Relaxed structures from a DFT study of a regular O atom near the interface of amorphous Al2O3 on amorphous In3GaZn2O8

They can include metastable forms and reference structures, such as a clean host or a free molecule. Learned potentials proposed many of the starting structures, and made any amorphous part.

A reaction's end (Al52Ga10HIn30O158Zn20, charge +1), relaxed in r2SCAN:
271
Lattice="11 0 0 0 11 0 0 0 26.1985" pbc="T T T"
O 0.318 10.082 0.202
In 8.229 3.58 0.271
O 7.614 9.6 0.281
Zn 3.516 0.352 0.717
In 2.578 3.768 0.653
O 5.589 7.297 0.688
Ga 5.763 5.381 1.032
Zn 7.804 0.543 1.053
O 5.992 3.205 1.08
O 9.331 5.039 1.131
In 3.495 7.499 1.1
In 9.434 9.034 1.073
O 1.336 7.777 1.167
O 3.888 5.261 1.404
In 0.115 6.053 1.402
O 9.043 2.117 1.616
Zn 10.973 2.385 1.605
H 5.71 10.547 1.675
O 3.343 9.717 1.781
O 3.321 2.017 1.911
Zn 1.362 9.736 1.94
O 6.145 0.209 2.227
O 1.052 3.859 2.273
O 9.44 7.448 2.408
O 0.876 0.765 2.575
O 8.894 10.508 2.574
In 5.339 2.176 2.72
Zn 8.47 5.66 2.748
O 6.534 5.651 2.761
O 3.86 7.249 3.188
Zn 4.136 5.189 3.416
Ga 2.368 1.526 3.47
Zn 8.824 2.668 3.493
Ga 10.372 0.048 3.551
O 0.544 6.44 3.591
O 0.262 9.395 3.639
In 4.146 9.341 3.719
O 7.111 1.881 3.904
O 9.418 4.411 4.033
Ga 10.187 7.68 4.125
O 6.125 8.942 4.093
O 3.654 0.373 4.238
O 4.746 3.525 4.171
In 7.305 10.647 4.248
In 0.641 4.357 4.299
Zn 2.248 7.055 4.334
O 9.992 1.477 4.583
In 6.447 6.894 4.572
O 2.654 5.23 4.802
O 1.788 2.519 4.903
O 8.538 7.128 5.012
O 2.867 8.656 5.296
Zn 1.111 9.461 5.43
In 6.31 2.873 5.605
O 8.9 10.127 5.599
O 6.868 4.984 5.677
O 10.849 8.024 5.897
O 6.37 0.457 6.009
Zn 4.338 0.499 6.061
In 8.977 4.912 6.093
In 3.12 3.896 6.238
O 5.164 6.941 6.241
O 0.137 4.827 6.279
In 9.204 1.021 6.512
Zn 1.205 1.572 6.564
O 4.519 2.377 6.598
O 8.112 2.908 6.736
In 8.908 8.358 6.896
O 1.101 10.647 6.894
Zn 0.402 6.523 7.099
In 3.886 8.216 7.177
Zn 5.871 5.478 7.305
O 10.617 2.102 7.457
O 4.304 10.272 7.596
O 9.375 6.36 7.662
O 2.139 2.816 7.766
O 1.788 7.729 7.893
O 7.171 8.7 7.99
In 6.453 10.728 8.025
O 4.17 4.729 8.056
Ga 0.93 9.441 8.252
O 8.389 0.53 8.405
In 4.016 2.526 8.707
O 10.177 9.082 8.776
O 5.958 1.69 8.912
In 7.779 2.758 8.857
O 6.823 4.809 8.905
In 0.375 3.008 9.13
Zn 8.631 5.572 9.279
O 4.392 8.01 9.258
O 9.432 3.825 9.728
Zn 2.265 7.494 9.854
In 6.577 8.149 9.943
O 1.825 9.619 9.858
In 3.969 10.088 9.879
O 3.276 1.046 9.984
In 4.811 5.208 10.047
In 9.245 0.076 10.236
O 6.098 10.196 10.18
O 10.879 1.288 10.321
O 1.827 3.747 10.403
O 8.502 7.176 10.419
Ga 10.151 8.028 10.355
O 0.519 6.882 10.635
Zn 1.522 0.422 10.668
O 4.623 3.246 10.704
Zn 5.946 1.623 10.924
O 7.945 1.67 10.892
O 3.203 6.304 11.066
O 6.015 6.474 11.165
O 9.844 9.498 11.518
Ga 2.998 2.771 11.578
In 9.197 2.961 11.901
In 1.419 5.309 11.873
O 3.74 9.528 12.002
Zn 7.867 6.389 12.168
O 2.101 1.31 12.309
In 4.495 7.465 12.312
O 10.827 4.005 12.449
O 7.94 4.54 12.621
O 5.295 1.233 12.682
O 6.257 8.575 12.659
Zn 5.508 10.347 12.803
O 2.907 4.095 12.855
O 10.007 1.379 13.272
Ga 9.918 8.966 13.308
O 8.7 7.566 13.504
Ga 0.827 1.448 13.591
In 2.453 9.47 13.634
O 0.621 8.379 13.716
O 0.903 5.666 14.036
O 3.392 7.537 14.002
Ga 5.885 2.054 14.194
Al 10.944 4.23 14.18
O 5.67 3.898 14.252
Al 7.508 4.221 14.303
O 7.702 2.414 14.439
Zn 3.834 4.486 14.39
In 7.128 8.52 14.579
O 1.308 10.955 14.555
O 0.915 2.877 14.737
O 6.338 10.466 14.663
O 9.395 9.929 14.819
Al 0.743 7.105 14.95
O 9.431 4.494 15.072
In 9.144 1.083 15.207
O 7.265 5.718 15.357
O 3.068 9.41 15.704
O 5.238 1.589 15.919
O 4.035 5.792 15.901
O 10.201 7.271 15.858
Al 3.633 7.659 15.85
O 5.609 7.706 15.933
Al 8.952 6 15.964
O 1.914 6.921 16.223
Al 1.819 10.545 16.249
Al 6.134 0.081 16.281
O 2.996 3.551 16.27
Al 9.756 8.974 16.314
Al 5.751 5.879 16.394
Al 1.216 2.663 16.503
O 8.07 8.47 16.621
O 10.375 2.08 16.693
Al 2.359 5.221 16.684
O 7.818 0.414 16.781
O 2.051 1.162 16.861
Al 4.529 2.893 16.94
O 0.282 9.745 16.917
O 0.63 4.35 17.011
O 5.718 4.208 17.222
Al 9.76 3.621 17.361
O 5.488 9.874 17.392
O 8.871 5.206 17.549
Al 6.522 8.302 17.486
O 8.021 2.922 17.806
O 3.848 7.781 17.861
O 6.594 6.443 17.968
Al 7.244 4.49 18.118
O 2.582 10.286 18.207
Al 7.9 1.267 18.326
Al 4.076 9.436 18.339
O 4.184 2.061 18.436
O 2.53 5.335 18.439
Al 2.523 1.164 18.692
Al 0.822 9.655 18.652
O 1.414 2.616 18.774
Al 2.688 6.997 18.936
Al 1.086 4.413 19.071
O 6.45 0.662 19.161
O 10.181 3.538 19.163
O 1.309 8.041 19.15
O 6.805 8.597 19.243
O 10.129 9.136 19.245
O 9.308 0.927 19.35
O 0.022 5.798 19.444
O 0.777 0.254 19.526
Al 10.865 1.898 19.509
Al 7.191 6.864 19.689
Al 5.044 1.609 19.948
O 7.471 4.794 19.875
Al 9.412 5.084 19.941
Al 10.643 7.486 19.896
O 8.902 6.86 20.036
O 4.513 9.425 20.137
Al 9.449 10.394 20.237
Al 6.357 10.061 20.273
O 3.321 0.943 20.396
O 3.399 6.839 20.543
O 5.861 2.919 20.947
O 1.817 4.357 20.892
O 5.904 6.463 20.872
O 7.947 10.262 21.062
O 0.426 1.949 21.251
Al 6.102 4.717 21.322
Al 4.792 7.833 21.285
Al 0.941 0.236 21.414
O 5.545 0.442 21.384
O 2.064 9.871 21.54
Al 3.773 10.55 21.472
O 9.809 4.67 21.625
Al 2.914 5.548 21.637
O 0.134 7.486 21.609
O 10.399 10.45 21.699
O 6.131 8.847 21.977
Al 1.349 3.14 22.08
O 4.334 4.64 22.222
Al 6.447 1.782 22.259
Al 1.685 8.191 22.376
Al 0.082 5.803 22.506
O 3.601 8.297 22.593
Al 7.538 9.598 22.639
O 8.12 2.32 22.68
O 7.147 4.91 22.844
O 1.856 6.345 22.802
O 2.738 2.451 23.009
Al 8.78 4.121 22.963
O 0.625 4.088 23.334
O 3.95 10.94 23.288
O 0.967 0.45 23.419
O 8.98 8.95 23.441
Al 10.453 10.042 23.39
Al 4.112 3.455 23.524
O 7.025 0.098 23.582
O 5.555 2.424 23.686
O 9.798 5.96 23.742
Al 2.611 0.885 23.863
O 0.726 8.84 23.856
Al 8.39 1.369 24.179
Al 6.547 5.862 24.243
O 4.963 6.457 24.152
Al 4.126 7.942 24.22
Al 9.236 7.442 24.39
Al 5.381 10.825 24.355
O 9.777 0.329 24.549
O 9.313 3.478 24.589
O 7.534 7.241 24.838
O 5.365 9.133 24.829
Al 0.042 3.885 24.959
Al 0.458 0.636 25.331
O 3.99 3.416 25.309
O 2.799 8.099 25.362
O 2.261 0.662 25.539
O 7.426 1.799 25.609
Al 5.606 2.484 25.604
O 6.662 4.808 25.649
Al 1.004 8.435 25.609
O 5.052 0.774 25.795
O 10.269 7.735 25.798
O 0.355 2.346 25.865
Al 6.563 8.338 25.866
O 1.019 4.964 25.984

A reaction's end (Al52Ga10HIn30O158Zn20, charge +1), relaxed in r2SCAN:
271
Lattice="11 0 0 0 11 0 0 0 26.1985" pbc="T T T"
In 8.46 3.576 0.154
O 7.558 9.466 0.19
O 0.395 10.17 0.176
In 2.559 3.732 0.627
Zn 3.514 0.353 0.742
O 5.576 7.278 0.692
Zn 6.801 0.082 0.899
O 9.327 5.249 0.942
Ga 5.757 5.461 1.097
In 3.453 7.507 1.107
In 9.39 9.154 1.128
O 1.32 7.803 1.173
O 5.907 2.772 1.263
O 3.916 5.198 1.41
In 0.171 6.059 1.444
Zn 10.939 2.489 1.585
H 6.813 2.596 1.573
O 9.029 2.366 1.702
O 3.237 9.72 1.749
O 3.202 2.032 1.916
Zn 1.294 9.78 1.963
O 1.019 3.984 2.272
O 9.4 7.528 2.448
O 5.777 10.984 2.522
O 0.742 0.841 2.551
O 8.786 10.575 2.562
Zn 8.516 5.718 2.66
O 6.584 5.601 2.757
In 5.066 1.909 3.051
O 3.916 7.267 3.147
Zn 4.069 5.184 3.417
Ga 10.251 0.11 3.549
Ga 2.194 1.573 3.461
Zn 8.763 2.771 3.557
O 0.563 6.538 3.609
O 0.203 9.48 3.633
In 4.3 9.462 3.559
O 7.056 1.957 3.92
O 9.42 4.526 4.015
Ga 10.169 7.74 4.144
O 3.58 0.497 4.222
In 7.253 10.667 4.213
O 4.669 3.564 4.256
In 0.62 4.452 4.324
Zn 2.308 7.151 4.311
O 6.141 8.889 4.273
O 9.949 1.55 4.596
In 6.439 6.864 4.605
O 2.62 5.309 4.826
O 1.718 2.595 4.9
O 8.541 7.138 5.065
O 2.95 8.778 5.193
Zn 1.159 9.501 5.374
O 8.876 10.173 5.57
In 6.312 2.892 5.659
O 6.854 4.999 5.701
O 10.856 8.102 5.901
O 6.319 0.48 5.992
Zn 4.276 0.503 6.069
In 8.96 5.011 6.086
In 3.151 3.917 6.197
O 5.098 6.889 6.25
O 0.098 4.862 6.31
In 9.172 1.056 6.5
Zn 1.191 1.605 6.558
O 4.503 2.373 6.617
O 8.129 2.955 6.755
In 8.892 8.421 6.888
O 1.182 10.672 6.857
Zn 0.393 6.576 7.088
In 3.892 8.262 7.122
Zn 5.855 5.492 7.34
O 10.619 2.004 7.532
O 4.277 10.302 7.607
O 2.12 2.872 7.735
O 9.38 6.438 7.684
O 1.799 7.774 7.857
O 7.147 8.732 7.985
In 6.419 10.759 8.014
O 4.171 4.719 8.084
Ga 0.941 9.481 8.216
O 8.356 0.539 8.384
In 3.986 2.556 8.71
O 10.181 9.154 8.777
O 5.943 1.719 8.905
In 7.775 2.779 8.864
O 6.832 4.83 8.919
In 0.379 3.039 9.119
O 4.368 8.041 9.242
Zn 8.641 5.603 9.274
O 9.44 3.854 9.712
Zn 2.293 7.503 9.812
O 1.803 9.657 9.845
In 6.563 8.175 9.935
In 3.94 10.113 9.877
O 3.243 1.081 9.993
In 4.825 5.2 10.066
In 9.266 0.077 10.181
O 6.065 10.222 10.185
Ga 10.166 8.053 10.335
O 10.846 1.355 10.389
O 1.847 3.746 10.392
O 8.507 7.212 10.415
O 0.538 6.901 10.6
Zn 1.484 0.443 10.669
O 4.633 3.244 10.725
Zn 5.953 1.621 10.916
O 7.95 1.668 10.87
O 3.208 6.311 11.06
O 6.019 6.494 11.159
O 9.863 9.517 11.511
Ga 3.001 2.751 11.573
In 1.431 5.315 11.847
In 9.232 2.945 11.857
O 3.726 9.536 12.005
Zn 7.88 6.379 12.143
O 2.097 1.296 12.323
In 4.49 7.482 12.298
O 10.845 4.007 12.418
O 7.948 4.523 12.591
O 5.297 1.235 12.68
O 6.25 8.583 12.656
Zn 5.51 10.352 12.79
O 2.893 4.082 12.851
O 10.001 1.393 13.291
Ga 9.914 8.967 13.293
O 8.698 7.564 13.491
Ga 0.82 1.441 13.596
In 2.446 9.47 13.637
O 0.615 8.376 13.723
O 0.91 5.659 14.027
O 3.397 7.535 14.002
Al 10.946 4.224 14.146
Ga 5.879 2.061 14.189
O 5.675 3.906 14.241
Al 7.526 4.216 14.279
Zn 3.846 4.508 14.353
O 7.69 2.412 14.463
In 7.126 8.505 14.57
O 1.292 10.947 14.566
O 0.901 2.876 14.742
O 6.338 10.45 14.663
O 9.394 9.92 14.816
Al 0.738 7.092 14.945
O 9.43 4.498 15.017
In 9.13 1.076 15.209
O 7.27 5.704 15.354
O 3.05 9.394 15.717
Al 3.63 7.644 15.845
O 5.228 1.576 15.911
O 4.036 5.77 15.895
O 10.196 7.251 15.859
O 5.61 7.684 15.937
Al 8.961 5.964 15.953
O 1.909 6.897 16.221
Al 6.128 0.068 16.273
O 2.98 3.527 16.28
Al 9.749 8.956 16.303
Al 1.794 10.526 16.255
Al 5.756 5.853 16.384
Al 1.2 2.644 16.498
O 8.065 8.466 16.625
O 10.363 2.061 16.709
Al 2.36 5.198 16.674
O 7.807 0.401 16.791
O 2.03 1.141 16.874
Al 4.52 2.875 16.932
O 0.266 9.723 16.939
O 0.617 4.317 17.06
O 5.718 4.183 17.223
Al 9.757 3.58 17.42
O 5.484 9.862 17.393
O 8.873 5.164 17.538
Al 6.518 8.283 17.481
O 3.844 7.769 17.849
O 8.018 2.89 17.85
O 6.6 6.409 17.972
Al 7.244 4.465 18.122
O 2.567 10.269 18.228
Al 7.897 1.229 18.344
Al 4.067 9.422 18.33
O 4.182 2.031 18.428
O 2.53 5.315 18.428
Al 2.52 1.141 18.693
Al 0.812 9.627 18.673
O 1.401 2.574 18.808
Al 2.69 6.975 18.916
Al 1.098 4.382 19.068
O 6.452 0.619 19.189
O 10.166 3.506 19.226
O 1.307 8.007 19.162
O 6.795 8.561 19.243
O 10.132 9.102 19.285
O 9.301 0.898 19.382
Al 10.864 1.861 19.545
O 0.03 5.754 19.508
O 0.752 0.207 19.581
Al 7.194 6.835 19.686
Al 5.037 1.566 19.932
O 7.477 4.755 19.892
Al 10.65 7.455 19.922
Al 9.412 5.062 19.993
O 8.903 6.832 20.044
O 4.504 9.396 20.135
Al 6.361 10.015 20.286
Al 9.466 10.368 20.272
O 3.328 0.912 20.394
O 3.437 6.796 20.502
O 5.859 2.873 20.935
O 1.874 4.306 20.854
O 5.924 6.423 20.889
O 7.954 10.213 21.079
O 0.42 1.922 21.289
Al 6.086 4.677 21.317
Al 4.797 7.8 21.254
O 5.53 0.387 21.405
Al 0.921 0.201 21.475
Al 3.763 10.517 21.472
Al 2.948 5.511 21.596
O 0.135 7.455 21.638
O 2.066 9.84 21.569
O 9.737 4.717 21.725
O 10.385 10.409 21.761
O 6.138 8.796 21.947
Al 1.412 3.103 22.054
Al 6.401 1.729 22.236
O 4.356 4.605 22.224
Al 1.699 8.166 22.395
Al 0.153 5.788 22.533
O 3.634 8.229 22.592
Al 7.562 9.483 22.63
O 8.102 2.134 22.678
Al 8.69 3.862 22.85
O 1.926 6.334 22.76
O 7.115 4.755 22.873
O 2.792 2.416 22.978
O 0.726 4.096 23.271
O 3.928 10.888 23.312
Al 10.443 9.969 23.449
O 0.984 0.444 23.453
Al 4.134 3.423 23.541
O 8.977 8.829 23.468
O 7.015 10.939 23.629
O 5.559 2.354 23.68
Al 2.623 0.891 23.877
O 0.752 8.815 23.871
O 10.237 5.997 24.032
Al 8.297 1.152 24.204
Al 4.105 7.789 24.215
Al 6.545 5.647 24.327
O 4.983 6.312 24.254
Al 5.357 10.673 24.327
O 9.326 3.61 24.469
Al 9.305 7.367 24.492
O 9.771 0.275 24.557
O 5.373 8.98 24.759
Al 0.019 4.195 24.858
O 7.587 7.009 24.863
Al 0.454 0.748 25.334
O 4.052 3.336 25.335
O 2.798 8.054 25.356
O 2.292 0.857 25.565
O 7.437 1.811 25.597
Al 5.664 2.434 25.592
Al 0.999 8.482 25.642
O 5.17 0.629 25.82
O 0.254 2.486 25.816
O 6.574 4.567 25.788
Al 6.565 8.175 25.783
O 10.23 7.904 25.873
O 1.127 5.039 25.978

A reaction's end (Al52Ga10HIn30O158Zn20, charge +1), relaxed in r2SCAN:
271
Lattice="11 0 0 0 11 0 0 0 26.1985" pbc="T T T"
Zn 3.435 10.091 0.018
O 0.437 10.037 0.206
O 7.588 9.538 0.29
In 8.244 3.517 0.355
O 5.493 7.193 0.638
In 2.543 3.659 0.691
O 9.205 5.138 1.03
Ga 5.733 5.277 1.073
O 1.306 7.552 1.053
In 9.392 8.991 1.129
Zn 7.57 0.42 1.16
O 6.002 3.24 1.153
In 3.41 7.291 1.207
O 3.846 5.17 1.432
In 0.104 5.88 1.478
O 9.054 2.066 1.619
Zn 10.984 2.232 1.662
O 3.229 9.472 1.794
O 3.257 2.125 1.965
Zn 1.319 9.819 2.019
O 0.894 3.87 2.28
O 6.019 0.086 2.364
O 9.484 7.392 2.43
O 8.906 10.486 2.552
O 0.838 0.706 2.668
In 5.289 2.015 2.703
O 6.527 5.654 2.756
Zn 8.447 5.675 2.753
O 3.989 7.159 3.248
Ga 2.365 1.508 3.466
Zn 8.857 2.695 3.48
Zn 4.166 5.096 3.457
O 0.616 6.429 3.635
O 0.252 9.339 3.642
In 4.294 9.389 3.595
Ga 10.262 10.951 3.741
O 7.162 1.945 3.905
O 9.424 4.456 4.015
Ga 10.236 7.636 4.141
O 3.644 0.347 4.223
O 4.754 3.437 4.169
O 6.166 8.906 4.238
In 7.237 10.698 4.164
In 0.645 4.332 4.347
Zn 2.352 7.033 4.369
O 10.047 1.549 4.584
In 6.409 6.868 4.596
O 2.664 5.191 4.828
O 1.8 2.506 4.915
O 8.555 7.116 5.02
O 2.961 8.68 5.223
Zn 1.199 9.422 5.397
O 8.995 10.206 5.421
In 6.32 2.879 5.576
O 6.851 4.993 5.674
O 10.868 8.042 5.915
Zn 4.356 0.491 6.029
O 6.417 0.476 6.003
In 8.96 4.97 6.077
In 3.147 3.841 6.233
O 0.11 4.812 6.315
O 5.14 6.897 6.282
In 9.152 1.088 6.461
Zn 1.198 1.542 6.551
O 4.552 2.35 6.62
O 8.117 2.965 6.748
In 8.924 8.397 6.837
O 1.186 10.617 6.856
Zn 0.402 6.522 7.111
In 3.904 8.246 7.142
Zn 5.865 5.451 7.326
O 10.626 1.995 7.505
O 4.322 10.291 7.59
O 9.38 6.404 7.663
O 2.142 2.787 7.763
O 1.804 7.736 7.875
O 7.197 8.731 7.93
In 6.45 10.751 8.019
O 4.178 4.689 8.087
Ga 0.95 9.449 8.229
O 8.388 0.535 8.36
In 4.024 2.521 8.717
O 10.189 9.133 8.774
O 5.97 1.696 8.934
In 7.787 2.773 8.855
O 6.839 4.82 8.923
In 0.393 3.008 9.108
O 4.402 8.018 9.236
Zn 8.657 5.584 9.266
O 9.455 3.837 9.712
Zn 2.286 7.499 9.828
O 1.838 9.632 9.843
In 6.587 8.134 9.87
In 3.982 10.093 9.872
O 3.289 1.051 10.004
In 4.823 5.205 10.06
In 9.285 0.075 10.166
O 6.113 10.172 10.165
Ga 10.163 8.047 10.337
O 10.886 1.322 10.367
O 1.842 3.749 10.396
O 8.511 7.195 10.404
O 0.531 6.895 10.61
Zn 1.529 0.429 10.665
O 4.64 3.249 10.729
Zn 5.973 1.645 10.935
O 7.972 1.667 10.869
O 3.212 6.319 11.065
O 6.024 6.5 11.154
O 9.863 9.514 11.506
Ga 3.006 2.774 11.577
In 1.428 5.32 11.85
In 9.229 2.962 11.864
O 3.749 9.546 12.004
Zn 7.872 6.405 12.151
O 2.116 1.311 12.318
In 4.501 7.489 12.302
O 10.84 4.021 12.434
O 7.964 4.548 12.612
O 5.321 1.238 12.687
O 6.255 8.578 12.691
Zn 5.529 10.353 12.797
O 2.904 4.104 12.853
O 10.017 1.406 13.283
Ga 9.928 8.979 13.291
O 8.715 7.576 13.499
Ga 0.835 1.465 13.586
In 2.467 9.498 13.639
O 0.633 8.407 13.723
O 0.909 5.687 14.024
O 3.401 7.564 14.006
Ga 5.897 2.068 14.197
Al 10.952 4.249 14.16
O 5.678 3.915 14.25
Al 7.521 4.234 14.291
Zn 3.845 4.514 14.371
O 7.707 2.433 14.459
In 7.147 8.535 14.581
O 1.319 10.98 14.568
O 0.923 2.9 14.73
O 6.352 10.48 14.673
O 9.406 9.94 14.812
Al 0.756 7.121 14.943
O 9.452 4.508 15.075
In 9.153 1.096 15.2
O 7.279 5.733 15.354
O 3.069 9.426 15.729
Al 3.638 7.674 15.848
O 5.247 1.605 15.924
O 4.046 5.806 15.899
O 10.214 7.286 15.857
O 5.615 7.723 15.942
Al 8.968 6.013 15.956
O 1.921 6.929 16.224
Al 6.145 0.097 16.285
O 3.002 3.565 16.273
Al 9.767 8.989 16.305
Al 1.816 10.565 16.257
Al 5.764 5.896 16.386
Al 1.223 2.677 16.483
O 8.081 8.49 16.626
O 10.387 2.091 16.697
Al 2.377 5.236 16.691
O 7.833 0.426 16.783
O 2.052 1.181 16.88
Al 4.542 2.917 16.932
O 0.285 9.762 16.933
O 0.647 4.351 17.038
O 5.73 4.229 17.219
Al 9.774 3.637 17.359
O 5.493 9.895 17.405
O 8.886 5.225 17.547
Al 6.528 8.317 17.482
O 8.034 2.944 17.802
O 3.85 7.792 17.878
O 6.607 6.46 17.966
Al 7.258 4.514 18.109
O 2.583 10.313 18.24
Al 7.921 1.291 18.313
Al 4.073 9.449 18.336
O 4.195 2.097 18.436
O 2.542 5.349 18.451
Al 2.544 1.195 18.697
Al 0.823 9.67 18.669
O 1.424 2.621 18.829
Al 2.695 7.009 18.956
O 6.459 0.696 19.138
Al 1.088 4.424 19.065
O 10.184 3.548 19.169
O 1.319 8.058 19.176
O 6.806 8.616 19.243
O 10.134 9.142 19.264
O 9.298 0.941 19.375
O 0.025 5.812 19.439
Al 10.864 1.908 19.527
O 0.749 0.251 19.567
Al 7.199 6.884 19.683
Al 5.059 1.645 19.941
O 7.478 4.816 19.87
Al 9.418 5.096 19.943
Al 10.646 7.494 19.903
O 8.906 6.873 20.045
O 4.537 9.44 20.15
Al 6.364 10.121 20.205
Al 9.451 10.399 20.25
O 3.355 0.963 20.39
O 3.394 6.86 20.575
O 5.882 2.949 20.931
O 1.806 4.388 20.91
O 5.911 6.491 20.869
O 7.93 10.22 21.042
O 0.4 1.952 21.282
Al 6.123 4.742 21.306
Al 4.797 7.848 21.319
Al 0.9 0.238 21.447
O 5.59 0.467 21.371
Al 3.783 10.566 21.451
O 9.82 4.685 21.628
O 0.126 7.486 21.625
O 2.061 9.909 21.56
Al 2.905 5.569 21.664
O 10.365 10.447 21.747
Al 1.321 3.164 22.073
O 6.08 8.833 22.123
Al 6.499 1.821 22.236
O 4.338 4.66 22.226
Al 1.668 8.206 22.383
Al 0.063 5.811 22.532
O 3.563 8.331 22.604
Al 7.525 9.603 22.633
O 8.15 2.355 22.692
O 7.145 4.929 22.838
O 1.841 6.356 22.842
O 2.725 2.464 22.979
Al 8.809 4.179 23.006
O 3.99 10.972 23.263
O 0.598 4.081 23.35
O 8.929 8.902 23.442
Al 10.389 9.987 23.429
O 0.98 0.454 23.454
Al 4.106 3.449 23.496
O 7.075 0.118 23.579
O 5.558 2.423 23.648
O 9.713 5.92 23.747
Al 2.623 0.897 23.798
O 0.71 8.826 23.869
O 4.931 6.529 24.126
Al 8.479 1.462 24.231
Al 6.476 5.835 24.237
Al 4.119 8.013 24.216
Al 5.449 10.946 24.29
Al 9.139 7.406 24.418
O 9.802 0.303 24.587
O 9.342 3.363 24.62
O 7.448 7.194 24.889
Al 0.084 3.765 24.983
O 5.253 9.284 24.987
Al 0.537 0.552 25.334
O 3.977 3.435 25.276
O 2.827 8.311 25.406
O 2.448 0.571 25.509
O 6.526 4.619 25.531
O 7.386 1.798 25.615
Al 5.703 2.744 25.568
Al 0.932 8.376 25.632
O 5.003 0.943 25.761
O 10.181 7.798 25.77
H 4.042 1.133 25.87
O 0.483 2.245 25.889
Al 6.489 8.313 25.928
O 1.015 4.867 25.989
